Relaxed structures from a DFT study of BN(CH3)2 adsorbed on W(110)

They can include metastable forms and reference structures, such as a clean host or a free molecule. Learned potentials proposed many of the starting structures, and made any amorphous part.

A slab (BC2H6NW64), relaxed in rev-vdW-DF2 with the first 32 atoms held:
74
Lattice="10.9878 0 0 -3.6626 10.3594 0 0 0 25" pbc="T T F"
W 0 0 6
W 2.747 0 6
W 5.494 0 6
W 8.241 0 6
W -0.916 2.59 6
W 1.831 2.59 6
W 4.578 2.59 6
W 7.325 2.59 6
W -1.831 5.18 6
W 0.916 5.18 6
W 3.663 5.18 6
W 6.41 5.18 6
W -2.747 7.769 6
W 0 7.769 6
W 2.747 7.769 6
W 5.494 7.769 6
W 0.916 1.295 8.243
W 3.663 1.295 8.243
W 6.41 1.295 8.243
W 9.156 1.295 8.243
W 0 3.885 8.243
W 2.747 3.885 8.243
W 5.494 3.885 8.243
W 8.241 3.885 8.243
W -0.916 6.475 8.243
W 1.831 6.475 8.243
W 4.578 6.475 8.243
W 7.325 6.475 8.243
W -1.831 9.064 8.243
W 0.916 9.064 8.243
W 3.663 9.064 8.243
W 6.41 9.064 8.243
W 0.003 0.004 10.493
W 5.494 0.002 10.486
W 8.236 0.006 10.489
W 1.82 2.574 10.474
W 4.566 2.599 10.495
W 7.315 2.598 10.491
W 10.064 2.591 10.49
W -1.829 5.181 10.486
W 0.929 5.172 10.495
W 3.662 5.178 10.48
W 6.406 5.188 10.498
W -2.74 7.767 10.489
W 0.011 7.763 10.491
W 2.756 7.769 10.498
W 5.51 7.792 10.458
W -0.912 10.352 10.49
W 0.903 1.277 12.646
W 3.665 1.27 12.644
W -0.024 3.879 12.644
W 6.401 9.053 12.643
W 6.398 1.32 12.655
W 9.146 1.293 12.658
W 2.715 3.84 12.718
W 5.488 3.916 12.688
W 8.23 3.889 12.658
W -0.889 6.472 12.655
W 1.863 6.48 12.688
W 4.598 6.502 12.709
W 7.341 6.471 12.66
W -1.829 9.054 12.658
W 0.924 9.056 12.658
W 3.654 9.079 12.66
B 3.708 5.24 14.16
N 3.038 4.3 15.055
H 4.744 3.058 15.305
H 1.308 5.509 15.302
C 3.832 3.338 15.848
C 1.87 4.738 15.847
H 3.238 2.429 16.031
H 1.202 3.881 16.029
H 4.109 3.795 16.814
H 2.21 5.149 16.813

A slab (BC2H6NW64), relaxed in rev-vdW-DF2 with the first 32 atoms held:
74
Lattice="10.9878 0 0 -3.6626 10.3594 0 0 0 25" pbc="T T F"
W 0 0 6
W 2.747 0 6
W 5.494 0 6
W 8.241 0 6
W -0.916 2.59 6
W 1.831 2.59 6
W 4.578 2.59 6
W 7.325 2.59 6
W -1.831 5.18 6
W 0.916 5.18 6
W 3.663 5.18 6
W 6.41 5.18 6
W -2.747 7.769 6
W 0 7.769 6
W 2.747 7.769 6
W 5.494 7.769 6
W 0.916 1.295 8.243
W 3.663 1.295 8.243
W 6.41 1.295 8.243
W 9.156 1.295 8.243
W 0 3.885 8.243
W 2.747 3.885 8.243
W 5.494 3.885 8.243
W 8.241 3.885 8.243
W -0.916 6.475 8.243
W 1.831 6.475 8.243
W 4.578 6.475 8.243
W 7.325 6.475 8.243
W -1.831 9.064 8.243
W 0.916 9.064 8.243
W 3.663 9.064 8.243
W 6.41 9.064 8.243
W 0 0 10.484
W 2.745 0.004 10.498
W 5.493 0 10.491
W -0.912 2.589 10.498
W 1.845 2.608 10.455
W 4.587 2.589 10.488
W 7.338 2.581 10.498
W -1.832 5.18 10.491
W 0.911 5.188 10.488
W 3.662 5.18 10.487
W 6.413 5.172 10.488
W -0.013 7.779 10.498
W 2.738 7.771 10.488
W 5.481 7.751 10.455
W 8.236 7.771 10.498
W 4.58 10.356 10.498
W 0.954 1.351 12.648
W 2.741 3.877 12.639
W 4.583 6.483 12.639
W 6.37 9.009 12.648
W 3.68 1.292 12.661
W 6.427 1.293 12.662
W 9.188 1.274 12.717
W -0.01 3.902 12.66
W 5.496 3.884 12.656
W 8.249 3.869 12.662
W -0.925 6.491 12.662
W 1.829 6.476 12.656
W 7.334 6.458 12.661
W -1.866 9.088 12.715
W 0.896 9.067 12.661
W 3.643 9.068 12.66
B 10.959 0.021 14.163
N 10.935 0.034 15.584
H 1.091 1.789 15.724
H 6.084 8.666 15.714
C 0.629 1.042 16.381
C 6.589 9.382 16.375
H 1.416 0.579 17.003
H 7.308 8.833 17.01
H 5.837 9.85 17.036
H -0.085 1.55 17.055

A slab (BC2H6NW64), relaxed in rev-vdW-DF2 with the first 32 atoms held:
74
Lattice="10.9878 0 0 -3.6626 10.3594 0 0 0 25" pbc="T T F"
W 0 0 6
W 2.747 0 6
W 5.494 0 6
W 8.241 0 6
W -0.916 2.59 6
W 1.831 2.59 6
W 4.578 2.59 6
W 7.325 2.59 6
W -1.831 5.18 6
W 0.916 5.18 6
W 3.663 5.18 6
W 6.41 5.18 6
W -2.747 7.769 6
W 0 7.769 6
W 2.747 7.769 6
W 5.494 7.769 6
W 0.916 1.295 8.243
W 3.663 1.295 8.243
W 6.41 1.295 8.243
W 9.156 1.295 8.243
W 0 3.885 8.243
W 2.747 3.885 8.243
W 5.494 3.885 8.243
W 8.241 3.885 8.243
W -0.916 6.475 8.243
W 1.831 6.475 8.243
W 4.578 6.475 8.243
W 7.325 6.475 8.243
W -1.831 9.064 8.243
W 0.916 9.064 8.243
W 3.663 9.064 8.243
W 6.41 9.064 8.243
W 4.566 2.563 10.449
W -2.726 7.79 10.449
W 2.748 -0.001 10.49
W 8.238 0.003 10.489
W 10.984 0.008 10.49
W 1.822 2.591 10.49
W 7.321 2.593 10.497
W 10.056 2.601 10.499
W 0.912 5.182 10.489
W 3.663 5.176 10.501
W 6.402 5.185 10.486
W 9.152 5.182 10.497
W 0.011 7.768 10.486
W 2.766 7.756 10.505
W 5.498 7.771 10.5
W 1.837 10.35 10.486
W 3.665 1.296 12.639
W 5.456 3.811 12.625
W 2.728 3.881 12.649
W 7.382 6.536 12.624
W -1.832 9.062 12.639
W 6.407 9.084 12.648
W 0.912 1.297 12.66
W 6.42 1.267 12.663
W 9.14 1.322 12.661
W -0.031 3.891 12.661
W 8.201 3.913 12.735
W -0.886 6.474 12.664
W 1.836 6.47 12.668
W 0.918 9.063 12.658
W 3.669 9.062 12.668
W 4.567 6.483 12.797
B 6.165 5.354 14.049
N 5.267 5.989 15.043
H 4.029 4.286 15.29
H 6.459 7.726 15.289
C 4.357 5.161 15.866
C 5.745 7.123 15.865
H 3.478 5.752 16.163
H 4.895 7.753 16.166
H 4.887 4.815 16.77
H 6.251 6.737 16.768

A slab (BC2H6NW64), relaxed in rev-vdW-DF2 with the first 32 atoms held:
74
Lattice="10.9878 0 0 -3.6626 10.3594 0 0 0 25" pbc="T T F"
W 0 0 6
W 2.747 0 6
W 5.494 0 6
W 8.241 0 6
W -0.916 2.59 6
W 1.831 2.59 6
W 4.578 2.59 6
W 7.325 2.59 6
W -1.831 5.18 6
W 0.916 5.18 6
W 3.663 5.18 6
W 6.41 5.18 6
W -2.747 7.769 6
W 0 7.769 6
W 2.747 7.769 6
W 5.494 7.769 6
W 0.916 1.295 8.243
W 3.663 1.295 8.243
W 6.41 1.295 8.243
W 9.156 1.295 8.243
W 0 3.885 8.243
W 2.747 3.885 8.243
W 5.494 3.885 8.243
W 8.241 3.885 8.243
W -0.916 6.475 8.243
W 1.831 6.475 8.243
W 4.578 6.475 8.243
W 7.325 6.475 8.243
W -1.831 9.064 8.243
W 0.916 9.064 8.243
W 3.663 9.064 8.243
W 6.41 9.064 8.243
W 2.74 0.003 10.489
W 8.232 0 10.498
W 10.977 0.007 10.491
W 1.829 2.589 10.486
W 4.582 2.581 10.498
W 7.326 2.591 10.48
W 10.059 2.598 10.495
W -1.82 5.196 10.473
W 0.924 5.179 10.49
W 3.673 5.171 10.491
W 6.421 5.17 10.495
W -2.75 7.777 10.489
W -0.003 7.765 10.493
W 2.752 7.764 10.489
W 5.494 7.768 10.486
W 1.816 10.337 10.458
W 0.024 3.89 12.644
W -0.903 6.492 12.646
W 7.323 6.499 12.644
W 0.924 9.076 12.643
W 0.889 1.297 12.655
W 3.647 1.298 12.66
W 6.39 1.268 12.71
W 9.125 1.29 12.688
W 2.758 3.88 12.658
W 5.499 3.854 12.688
W 8.273 3.93 12.718
W 4.589 6.45 12.655
W 1.842 6.476 12.658
W -1.833 9.075 12.658
W 3.671 9.05 12.66
W 6.402 9.073 12.658
B 7.287 2.526 14.161
N 7.947 3.473 15.055
H 9.692 2.286 15.305
H 6.226 4.695 15.302
C 9.12 3.049 15.849
C 7.142 4.427 15.846
H -1.212 3.915 16.033
H 7.724 5.345 16.026
H 8.783 2.633 16.814
H 6.87 3.97 16.813

A slab (BC2H6NW64), relaxed in rev-vdW-DF2 with the first 32 atoms held:
74
Lattice="10.9878 0 0 -3.6626 10.3594 0 0 0 25" pbc="T T F"
W 0 0 6
W 2.747 0 6
W 5.494 0 6
W 8.241 0 6
W -0.916 2.59 6
W 1.831 2.59 6
W 4.578 2.59 6
W 7.325 2.59 6
W -1.831 5.18 6
W 0.916 5.18 6
W 3.663 5.18 6
W 6.41 5.18 6
W -2.747 7.769 6
W 0 7.769 6
W 2.747 7.769 6
W 5.494 7.769 6
W 0.916 1.295 8.243
W 3.663 1.295 8.243
W 6.41 1.295 8.243
W 9.156 1.295 8.243
W 0 3.885 8.243
W 2.747 3.885 8.243
W 5.494 3.885 8.243
W 8.241 3.885 8.243
W -0.916 6.475 8.243
W 1.831 6.475 8.243
W 4.578 6.475 8.243
W 7.325 6.475 8.243
W -1.831 9.064 8.243
W 0.916 9.064 8.243
W 3.663 9.064 8.243
W 6.41 9.064 8.243
W 2.749 0.001 10.491
W 5.502 0.011 10.472
W 8.247 0 10.489
W -0.913 2.584 10.489
W 1.831 2.59 10.491
W 4.576 2.596 10.489
W 7.325 2.59 10.492
W 0.914 5.179 10.492
W 3.652 5.187 10.496
W 6.403 5.18 10.489
W 9.148 5.168 10.471
W -2.747 7.767 10.492
W 0 7.77 10.483
W 2.747 7.771 10.491
W 5.494 7.769 10.491
W -3.652 10.352 10.496
W 6.409 1.294 12.649
W 8.242 3.887 12.648
W 0.926 1.275 12.659
W 3.652 1.313 12.656
W 9.161 1.292 12.659
W 0.011 3.867 12.657
W 2.737 3.904 12.659
W 5.49 3.888 12.659
W -0.953 6.421 12.661
W 1.789 6.504 12.707
W 4.556 6.478 12.659
W 7.305 6.479 12.657
W -1.789 9.034 12.707
W 0.954 9.119 12.658
W 3.684 9.061 12.656
W 6.432 9.061 12.659
B 0.001 7.765 14.168
N 0.026 7.8 15.582
H 1.737 6.587 15.7
H -1.682 9.018 15.7
C 1.037 7.112 16.365
C -0.958 8.527 16.365
H 0.566 6.374 17.038
H -1.502 7.839 17.036
H 1.606 7.831 16.98
H -0.466 9.3 16.983
